Relaxed structures: P-3m1 Mg3Sb2(0001) on R-3c FeBO3(0001)

2 cells of Mg3Sb2(0001) on 2 of FeBO3(0001), with [11-20] along [11-20]; the film is strained by +1.2% and +1.2% in the plane and −0.6% along its normal. The learned potential PET-MAD placed the film on the substrate, for up to three pairs of terminations. DFT then relaxed up to 6 Å on each side of the interface, with the rest of the substrate held and the rest of the film rigid, and the same atoms of each slab alone.

The interface (16 B, 16 Fe, 24 Mg, 48 O and 16 Sb atoms), relaxed in r2SCAN+rVV10:
120
Lattice="-2.307 3.9958 0 -6.9208 -3.9958 0 0 0 60.48" pbc="T T F"
O -6.408 -2.88 6.615
O -1.471 -0.332 6.595
B -2.377 3.881 6.601
O -8.521 -1.221 6.667
Fe -7.072 -1.555 7.69
Fe -2.186 -1.196 7.971
O -5.548 1.364 8.593
B -4.644 -2.636 8.715
O -5.324 -1.423 8.719
O -7.568 0.161 8.935
O -3.098 0.2 8.876
B -2.323 1.338 8.998
O -0.964 1.27 9.029
O -2.969 2.539 9.071
Fe -4.679 -0.027 10.022
Fe -9.154 0.024 10.127
O -3.705 -1.357 11.166
B -2.321 -1.339 11.245
O -6.221 -0.128 11.222
O -3.958 1.449 11.236
O -6.21 -2.509 11.252
O -8.282 -1.318 11.287
B -6.909 -1.323 11.262
O -1.63 -0.144 11.265
Fe -4.614 -2.664 12.408
Fe -2.307 1.332 12.408
O -5.303 -1.194 13.606
O -7.849 0 13.606
B -4.614 0 13.606
O -3.235 0 13.606
B 0 0 13.606
O -5.303 1.194 13.606
O -0.689 1.194 13.606
O -2.996 2.802 13.606
Fe -6.921 -1.332 14.804
Fe -2.307 -1.332 14.804
O -5.993 -2.664 16.003
B -4.614 -2.664 16.003
O -3.925 -1.47 16.003
O -6.231 0.138 16.003
O -1.617 0.138 16.003
O -3.686 1.332 16.003
B -2.307 1.332 16.003
O -1.617 2.526 16.003
Fe -4.614 0 17.201
Fe 0 0 17.201
O -7.61 -2.526 18.399
B -6.921 -1.332 18.399
O -5.542 -1.332 18.399
B -2.307 -1.332 18.399
O -7.61 -0.138 18.399
O -2.996 -0.138 18.399
O -5.303 1.47 18.399
O -3.235 2.664 18.399
Fe -4.614 -2.664 19.597
Fe -2.307 1.332 19.597
O -6.251 -2.813 20.762
O -3.943 -1.194 20.82
O -5.989 0.018 20.801
B -4.613 0.008 20.805
O -1.395 -0.001 20.796
B -0.024 -0.006 20.766
O -3.919 1.191 20.826
O -1.642 2.802 20.778
Fe -6.93 -1.353 21.913
Fe -2.341 -1.32 22.007
O -7.598 0.135 23.088
O -0.998 1.357 23.15
O -5.345 -1.509 23.196
B -6.919 1.332 23.169
B -2.37 1.335 23.227
O -3.076 2.517 23.233
O -3.024 0.133 23.311
O -5.561 1.376 23.3
Fe -6.876 -3.956 24.168
Fe -4.691 -0.066 24.368
B -7.166 -1.372 25.519
O -6.368 -0.246 25.481
O -1.622 2.739 25.528
O -6.572 -2.603 25.567
Mg -4.842 -2.792 26.505
Sb -3.31 -0.414 26.86
Mg -2.887 2.466 27.028
Sb -8.058 -0.084 28.84
Mg -5.261 -0.953 29.036
Mg -7.551 -2.509 30.546
Sb -2.997 2.75 31.839
Sb -5.272 -1.235 31.898
Mg -7.592 0.096 32.787
Mg -2.979 0.096 32.787
Mg -5.282 -1.241 34.717
Mg -2.975 2.754 34.717
Sb -7.591 0.094 35.7
Sb -2.977 0.094 35.7
Mg -7.591 -2.571 37.331
Mg -5.285 1.424 37.331
Sb -5.285 -1.238 38.961
Sb -2.978 2.757 38.961
Mg -7.592 0.096 39.947
Mg -2.979 0.096 39.947
Mg -5.282 -1.241 41.876
Mg -2.975 2.754 41.876
Sb -7.591 0.094 42.859
Sb -2.977 0.094 42.859
Mg -7.591 -2.571 44.49
Mg -5.285 1.424 44.49
Sb -5.285 -1.238 46.12
Sb -2.978 2.757 46.12
Mg -7.592 0.096 47.106
Mg -2.979 0.096 47.106
Mg -5.282 -1.241 49.035
Mg -2.975 2.754 49.035
Sb -7.591 0.093 50.018
Sb -2.977 0.093 50.018
Mg -7.581 -2.57 51.589
Mg -5.274 1.426 51.589
Sb -5.283 -1.237 53.328
Sb -2.976 2.759 53.328
Mg -7.592 0.097 53.98
Mg -2.978 0.097 53.98

The strained slab of P-3m1 Mg3Sb2(0001) alone (24 Mg and 16 Sb atoms), relaxed in r2SCAN+rVV10:
40
Lattice="-2.307 3.9958 0 -6.9208 -3.9958 0 0 0 40.32" pbc="T T F"
Mg -5.358 -1.271 7.039
Mg -3.051 2.725 7.039
Sb -7.667 0.06 7.67
Sb -3.053 0.06 7.67
Mg -7.653 -2.604 9.424
Mg -5.346 1.392 9.424
Sb -5.342 -1.271 11.045
Sb -3.035 2.725 11.045
Mg -7.652 0.06 12.023
Mg -3.038 0.06 12.023
Mg -5.342 -1.277 13.952
Mg -3.035 2.719 13.952
Sb -7.651 0.058 14.935
Sb -3.037 0.058 14.935
Mg -7.651 -2.607 16.567
Mg -5.344 1.389 16.567
Sb -5.345 -1.274 18.197
Sb -3.038 2.722 18.197
Mg -7.652 0.06 19.183
Mg -3.038 0.06 19.183
Mg -5.342 -1.277 21.112
Mg -3.035 2.719 21.112
Sb -7.651 0.058 22.095
Sb -3.037 0.058 22.095
Mg -7.651 -2.607 23.726
Mg -5.344 1.389 23.726
Sb -5.345 -1.274 25.356
Sb -3.038 2.722 25.356
Mg -7.652 0.06 26.342
Mg -3.038 0.06 26.342
Mg -5.342 -1.277 28.271
Mg -3.035 2.719 28.271
Sb -7.65 0.057 29.254
Sb -3.037 0.057 29.254
Mg -7.641 -2.606 30.825
Mg -5.334 1.39 30.825
Sb -5.342 -1.273 32.564
Sb -3.035 2.723 32.564
Mg -7.652 0.061 33.217
Mg -3.038 0.061 33.217
